Relaxed surfaces of Bi2Mg4O9 (P-3c1)

Miller indices refer to the conventional cell with roughly a = 5.4 Å, c = 14.4 Å. A slab's termination, or an adsorbate's site, needn't be the most stable one. Unless it was free, the lattice is the bulk crystal's, which may come from another functional.

A (0001) slab with Bi4Mg2O16 beyond the crystal's formula (Bi12Mg18O52), relaxed in r2SCAN+rVV10:
82
Lattice="5.2741 0 0 0 9.1351 0 0 0 33.3534" pbc="T T F"
O 0.247 5.87 6.412
O 2.896 2.391 6.689
O 1.414 6.242 6.958
O 2.957 1.272 7.35
O 4.509 5.972 7.395
Bi 2.636 4.441 8.001
Bi 5.148 0.147 8.052
Mg 5.192 6.115 9.316
O 0.565 1.402 9.538
O 0.997 4.486 9.51
O 0.789 7.84 9.518
O 3.705 8.931 9.527
O 3.448 3.316 9.614
O 3.24 5.947 9.574
Mg 5.214 3.024 10.496
Mg 2.542 7.642 10.473
Bi 5.18 0.017 11.106
Bi 2.576 4.542 11.126
O 4.461 4.472 11.941
O 1.696 6.24 11.899
O 4.158 7.553 11.922
O 1.78 8.997 11.938
O 4.375 1.689 11.972
O 1.503 3.009 11.953
Mg 2.553 1.515 12.884
Mg 5.196 6.095 12.933
Mg 5.198 3.049 13.372
Mg 2.552 7.609 13.352
O 3.315 0.127 14.311
O 0.981 1.561 14.323
O 3.38 2.878 14.312
O 0.675 4.704 14.33
O 3.603 6.131 14.315
O 0.747 7.437 14.324
Bi 5.193 0.001 15.119
Bi 2.557 4.567 15.123
Mg 2.556 1.519 15.79
Mg 5.195 6.093 15.808
O 1.483 0 16.677
O 4.409 1.355 16.674
O 1.777 3.211 16.674
O 4.124 4.568 16.677
O 1.777 5.924 16.679
O 4.409 7.78 16.679
Mg 5.195 3.042 17.546
Mg 2.556 7.616 17.564
Bi 5.193 -0.001 18.235
Bi 2.557 4.568 18.23
O 0.747 1.698 19.03
O 3.603 3.004 19.038
O 0.675 4.431 19.023
O 3.38 6.257 19.042
O 0.981 7.574 19.031
O 3.315 9.008 19.043
Mg 2.552 1.527 20.002
Mg 5.198 6.086 19.981
Mg 5.196 3.04 20.421
Mg 2.553 7.62 20.47
O 1.78 0.138 21.415
O 4.158 1.582 21.432
O 4.461 4.663 21.413
O 1.503 6.126 21.401
O 4.375 7.446 21.381
O 1.696 2.895 21.455
Bi 2.576 4.593 22.227
Bi 5.18 9.119 22.247
Mg 2.542 1.493 22.88
Mg 5.214 6.111 22.857
O 3.448 5.819 23.74
O 3.705 0.204 23.826
O 0.789 1.295 23.836
O 3.24 3.188 23.78
O 0.997 4.649 23.843
O 0.565 7.733 23.815
Mg 5.192 3.021 24.037
Bi 5.148 8.988 25.301
Bi 2.636 4.695 25.353
O 4.509 3.164 25.958
O 2.957 7.863 26.003
O 1.414 2.893 26.396
O 2.896 6.744 26.664
O 0.247 3.265 26.942

A (0001) slab with Bi2O7 beyond the crystal's formula (Bi12Mg20O52), relaxed in r2SCAN+rVV10:
84
Lattice="5.2741 0 0 0 9.1351 0 0 0 38.0955" pbc="T T F"
O 2.465 0.856 8.419
O 3.535 1.788 8.416
O 2.614 0.042 9.598
O 3.437 2.562 9.617
O 4.436 6.318 9.727
Bi 4.865 8.322 10.036
Bi 2.897 4.874 10.277
Mg 2.655 1.484 11.159
O 0.832 1.438 11.935
O 3.456 3.315 11.907
O 0.811 7.717 11.92
O 3.716 9.017 11.858
O 1.044 4.57 12.003
O 3.369 5.975 12.103
Mg 5.266 6.088 12.692
Mg 0 3.03 12.764
Mg 2.617 7.659 12.874
Bi 0.051 0.083 13.298
Bi 2.583 4.507 13.468
O 4.42 1.699 14.244
O 4.527 4.564 14.249
O 4.322 7.536 14.189
O 1.664 6.226 14.272
O 1.868 8.985 14.295
O 1.573 2.986 14.366
Mg 2.636 1.49 15.237
Mg 5.24 6.119 15.431
Mg 5.262 3.045 15.69
Mg 2.587 7.612 15.699
O 3.38 0.118 16.662
O 1.038 1.555 16.681
O 3.454 2.884 16.661
O 0.709 4.692 16.731
O 3.634 6.15 16.695
O 0.815 7.431 16.74
Bi 5.25 0.006 17.486
Bi 2.609 4.559 17.488
Mg 2.61 1.513 18.147
Mg 5.252 6.098 18.237
O 1.538 0 19.048
O 4.456 1.35 19.033
O 1.842 3.21 19.031
O 4.171 4.568 19.048
O 1.842 5.925 19.064
O 4.456 7.786 19.063
Mg 5.252 3.037 19.859
Mg 2.61 7.622 19.949
Bi 2.609 4.576 20.607
Bi 5.25 9.129 20.609
O 0.815 1.704 21.356
O 3.634 2.985 21.401
O 0.709 4.443 21.364
O 3.454 6.251 21.434
O 1.038 7.58 21.414
O 3.38 9.017 21.434
Mg 2.587 1.523 22.397
Mg 5.262 6.09 22.405
Mg 5.24 3.016 22.664
Mg 2.636 7.645 22.858
O 1.573 6.149 23.729
O 1.868 0.15 23.801
O 1.664 2.909 23.823
O 4.527 4.571 23.846
O 4.322 1.599 23.906
O 4.42 7.436 23.852
Bi 2.583 4.628 24.628
Bi 0.051 9.052 24.798
Mg 2.617 1.476 25.222
Mg 0 6.105 25.332
Mg 5.266 3.047 25.403
O 3.369 3.16 25.992
O 1.044 4.565 26.092
O 3.716 0.118 26.237
O 0.811 1.418 26.176
O 3.456 5.82 26.189
O 0.832 7.697 26.161
Mg 2.655 7.651 26.936
Bi 2.897 4.261 27.819
Bi 4.865 0.813 28.059
O 4.436 2.817 28.368
O 3.437 6.573 28.479
O 2.614 9.094 28.497
O 3.535 7.347 29.68
O 2.465 8.279 29.676

A (0001) slab with Bi2O9 beyond the crystal's formula (Bi12Mg20O54), relaxed in r2SCAN+rVV10:
86
Lattice="5.2741 0 0 0 9.1351 0 0 0 38.0955" pbc="T T F"
O 4.395 2.271 8.415
O 2.454 1.471 8.704
O 2.719 0.342 9.521
O 2.083 2.444 9.537
O 4.428 2.788 9.577
O 4.834 6.444 9.984
Bi 5.168 8.534 10.141
Bi 3.126 4.764 10.266
Mg 2.745 1.505 11.315
O 3.615 3.284 11.901
O 1.245 4.481 11.926
Mg 0.169 6.069 11.9
O 1.034 7.805 11.912
O 3.864 9.011 11.863
O 0.907 1.386 11.993
O 3.498 5.939 12.099
Mg 0.143 3.026 12.827
Mg 2.789 7.638 12.927
Bi 0.179 0.063 13.409
Bi 2.738 4.521 13.497
O 4.54 1.695 14.283
O 1.71 2.976 14.341
O 4.652 4.465 14.283
O 1.897 6.238 14.303
O 4.422 7.599 14.257
O 2.021 8.992 14.323
Mg 2.77 1.5 15.281
Mg 0.121 6.104 15.306
Mg 0.117 3.044 15.719
Mg 2.751 7.611 15.74
O 3.516 0.125 16.694
O 1.174 1.558 16.686
O 3.586 2.875 16.685
O 0.872 4.697 16.698
O 3.808 6.132 16.682
O 0.95 7.434 16.707
Bi 2.756 4.565 17.49
Bi 0.122 9.134 17.491
Mg 2.758 1.52 18.169
Mg 0.121 6.091 18.181
O 1.686 0 19.048
O 4.611 1.355 19.045
O 1.979 3.212 19.046
O 4.32 4.568 19.048
O 1.979 5.923 19.049
O 4.611 7.78 19.051
Mg 0.121 3.044 19.914
Mg 2.758 7.615 19.927
Bi 0.122 0.001 20.604
Bi 2.756 4.57 20.605
O 0.95 1.702 21.388
O 3.808 3.003 21.414
O 0.872 4.438 21.398
O 3.586 6.26 21.41
O 1.174 7.577 21.409
O 3.516 9.01 21.402
Mg 2.751 1.524 22.356
Mg 0.117 6.091 22.376
Mg 0.121 3.031 22.79
Mg 2.77 7.635 22.815
O 2.021 0.143 23.773
O 4.422 1.536 23.839
O 1.897 2.897 23.792
O 4.652 4.67 23.812
O 1.71 6.159 23.755
O 4.54 7.44 23.813
Bi 2.738 4.614 24.598
Bi 0.179 9.072 24.686
Mg 2.789 1.497 25.168
Mg 0.143 6.109 25.269
O 3.498 3.196 25.996
O 0.907 7.749 26.102
O 3.864 0.124 26.233
O 1.034 1.33 26.183
Mg 0.169 3.066 26.195
O 1.245 4.654 26.17
O 3.615 5.851 26.194
Mg 2.745 7.63 26.781
Bi 3.126 4.371 27.83
Bi 5.168 0.601 27.955
O 4.834 2.691 28.111
O 4.428 6.347 28.519
O 2.083 6.691 28.558
O 2.719 8.793 28.574
O 2.454 7.664 29.391
O 4.395 6.864 29.681

A (0001) slab with Bi2O beyond the crystal's formula (Bi12Mg20O46), relaxed in r2SCAN+rVV10:
78
Lattice="5.2741 0 0 0 9.1351 0 0 0 33.3534" pbc="T T F"
O 4.841 5.609 7.232
Bi 0.201 7.543 7.418
O 2.23 6.998 7.457
Bi 2.903 4.899 7.851
Mg 2.569 7.638 9.382
O 0.633 7.58 9.525
O 3.624 0.043 9.564
O 0.831 1.351 9.597
O 3.418 3.247 9.609
O 1.051 4.623 9.66
O 3.458 5.934 9.658
Mg 0.009 3.014 10.168
Mg 2.612 1.515 10.4
Mg 5.249 6.049 10.597
Bi 5.21 0.019 10.906
Bi 2.584 4.543 11.096
O 4.222 1.665 11.827
O 1.799 0.061 11.884
O 1.635 2.872 11.882
O 4.495 4.609 11.922
O 4.428 7.477 11.916
O 1.586 6.119 11.982
Mg 2.61 7.627 12.897
Mg 5.204 3.022 13.033
Mg 2.561 1.503 13.274
Mg 5.25 6.108 13.379
O 0.787 1.694 14.339
O 3.604 2.985 14.315
O 3.432 6.257 14.314
O 1.025 7.568 14.343
O 3.352 9.02 14.292
O 0.693 4.438 14.351
Bi 2.588 4.57 15.12
Bi 5.225 9.13 15.112
Mg 5.229 3.036 15.848
Mg 2.587 7.621 15.796
O 1.511 0 16.677
O 4.435 1.349 16.683
O 1.815 3.213 16.685
O 4.153 4.568 16.677
O 1.815 5.922 16.668
O 4.435 7.786 16.67
Mg 5.229 6.099 17.506
Mg 2.587 1.514 17.557
Bi 5.225 0.005 18.241
Bi 2.588 4.565 18.233
O 1.025 1.567 19.01
O 3.432 2.878 19.039
O 0.693 4.698 19.002
O 3.604 6.151 19.039
O 0.787 7.441 19.015
O 3.352 0.115 19.061
Mg 5.25 3.027 19.975
Mg 2.561 7.633 20.079
Mg 5.204 6.113 20.321
Mg 2.61 1.508 20.456
O 4.428 1.658 21.437
O 1.586 3.017 21.372
O 4.495 4.526 21.431
O 1.635 6.263 21.471
O 4.222 7.47 21.527
O 1.799 9.074 21.469
Bi 2.584 4.592 22.257
Bi 5.21 9.116 22.447
Mg 5.249 3.086 22.756
Mg 2.612 7.62 22.953
Mg 0.009 6.121 23.185
O 3.458 3.201 23.695
O 1.051 4.513 23.694
O 3.418 5.889 23.745
O 0.633 1.555 23.828
O 0.831 7.784 23.756
O 3.624 9.092 23.79
Mg 2.569 1.497 23.971
Bi 2.903 4.236 25.503
Bi 0.201 1.592 25.936
O 2.23 2.137 25.896
O 4.841 3.526 26.122

A (0001) slab with Bi2O beyond the crystal's formula (Bi12Mg20O46), relaxed in r2SCAN+rVV10:
78
Lattice="5.2741 0 0 0 9.1351 0 0 0 33.3534" pbc="T T F"
O 2.119 7.578 7.17
Bi 2.814 5.658 7.589
O 4.84 6.319 7.603
Bi 0.265 8.397 7.771
O 1.9 6.056 9.53
O 1.673 3.201 9.627
O 4.089 4.463 9.563
Mg 5.243 5.954 9.605
O 1.516 9.033 9.573
O 4.41 1.354 9.659
O 4.432 7.73 9.69
Mg 2.528 1.522 10.087
Mg 5.164 3.02 10.421
Mg 2.588 7.62 10.557
Bi 5.187 0.022 11.048
Bi 2.552 4.512 10.975
O 0.64 4.539 11.838
O 0.881 1.673 11.88
O 3.565 2.918 11.894
O 3.366 6.201 11.92
O 0.934 7.583 11.946
O 3.274 9.072 11.906
Mg 5.169 6.099 12.92
Mg 2.569 1.518 13.018
Mg 5.2 3.059 13.288
Mg 2.528 7.606 13.352
O 4.165 1.576 14.319
O 1.713 2.882 14.322
O 4.434 4.688 14.308
O 1.485 6.133 14.329
O 4.344 7.447 14.312
O 1.81 0.124 14.355
Bi 2.554 4.572 15.113
Bi 5.189 9.132 15.12
Mg 2.549 1.528 15.841
Mg 5.19 6.082 15.802
O 3.627 0 16.677
O 0.689 1.357 16.684
O 3.338 3.216 16.68
O 0.994 4.568 16.677
O 3.338 5.919 16.673
O 0.689 7.778 16.67
Mg 2.549 7.607 17.513
Mg 5.19 3.053 17.551
Bi 5.189 0.004 18.234
Bi 2.554 4.563 18.24
O 4.344 1.688 19.041
O 1.485 3.002 19.024
O 4.434 4.447 19.046
O 1.713 6.253 19.032
O 4.165 7.559 19.034
O 1.81 9.011 18.998
Mg 2.528 1.529 20.002
Mg 5.2 6.076 20.065
Mg 2.569 7.617 20.335
Mg 5.169 3.036 20.433
O 3.274 0.063 21.448
O 0.934 1.552 21.408
O 3.366 2.934 21.433
O 0.64 4.596 21.515
O 3.565 6.217 21.46
O 0.881 7.462 21.473
Bi 5.187 9.113 22.305
Bi 2.552 4.624 22.378
Mg 2.588 1.515 22.797
Mg 5.164 6.116 22.933
Mg 2.528 7.613 23.267
O 4.432 1.405 23.664
Mg 5.243 3.181 23.748
O 1.673 5.934 23.726
O 4.41 7.781 23.694
O 1.516 0.102 23.78
O 1.9 3.079 23.823
O 4.089 4.672 23.79
Bi 0.265 0.738 25.582
O 4.84 2.816 25.751
Bi 2.814 3.477 25.765
O 2.119 1.557 26.183

A (0001) slab with Bi2Mg4O5 beyond the crystal's formula (Bi12Mg24O50), relaxed in r2SCAN+rVV10:
86
Lattice="5.2741 0 0 0 9.1351 0 0 0 36.1961" pbc="T T F"
O 5.068 0.163 8.334
O 2.434 7.335 8.473
O 2.387 1.579 8.92
Bi 0.393 2.051 8.888
Mg 0.606 7.66 8.917
Bi 3.01 5.405 9.02
O 5 5.945 8.99
Mg 3.272 8.988 8.954
O 0.594 1.563 10.982
Mg 2.571 1.702 10.973
O 3.522 3.359 11.046
Mg 5.195 5.996 11.041
O 3.233 6.076 11.047
O 0.733 7.776 10.96
O 3.464 9.104 10.976
O 0.993 4.424 11.081
Mg 2.466 7.662 11.986
Mg 5.174 3.098 12.087
Bi 5.103 9.127 12.329
Bi 2.523 4.556 12.466
O 4.282 1.644 13.303
O 1.651 6.243 13.34
O 4.115 7.581 13.308
O 1.674 9.064 13.3
O 1.511 2.983 13.397
O 4.384 4.514 13.4
Mg 2.502 1.503 14.352
Mg 5.146 6.123 14.37
Mg 5.158 3.049 14.821
Mg 2.499 7.609 14.77
O 3.251 0.121 15.736
O 0.703 7.445 15.749
O 0.922 1.566 15.758
O 3.349 2.863 15.753
O 0.63 4.707 15.759
O 3.561 6.151 15.754
Bi 5.136 0 16.537
Bi 2.518 4.568 16.538
Mg 2.501 1.52 17.233
Mg 5.153 6.093 17.24
O 1.426 0 18.098
O 4.356 1.351 18.098
O 1.734 3.215 18.095
O 4.079 4.568 18.098
O 1.734 5.92 18.101
O 4.356 7.784 18.098
Mg 5.153 3.042 18.956
Mg 2.501 7.615 18.963
Bi 5.136 0 19.659
Bi 2.518 4.567 19.658
O 0.703 1.69 20.447
O 3.561 2.984 20.442
O 0.63 4.429 20.437
O 3.349 6.272 20.443
O 0.922 7.569 20.438
O 3.251 9.014 20.461
Mg 2.499 1.526 21.426
Mg 5.158 6.086 21.375
Mg 5.146 3.012 21.827
Mg 2.502 7.632 21.844
O 4.384 4.621 22.796
O 1.511 6.152 22.799
O 1.674 0.071 22.896
O 4.115 1.554 22.888
O 1.651 2.892 22.856
O 4.282 7.491 22.893
Bi 2.523 4.579 23.73
Bi 5.103 0.008 23.867
Mg 5.174 6.037 24.109
Mg 2.466 1.473 24.21
O 3.233 3.059 25.149
O 0.993 4.712 25.116
O 3.522 5.776 25.15
O 3.464 0.031 25.22
O 0.733 1.359 25.236
Mg 5.195 3.139 25.155
Mg 2.571 7.433 25.223
O 0.594 7.572 25.214
Mg 3.272 0.147 27.242
O 5 3.19 27.206
Bi 3.01 3.73 27.176
Mg 0.606 1.475 27.279
Bi 0.393 7.084 27.308
O 2.387 7.556 27.276
O 2.434 1.8 27.723
O 5.068 8.972 27.862
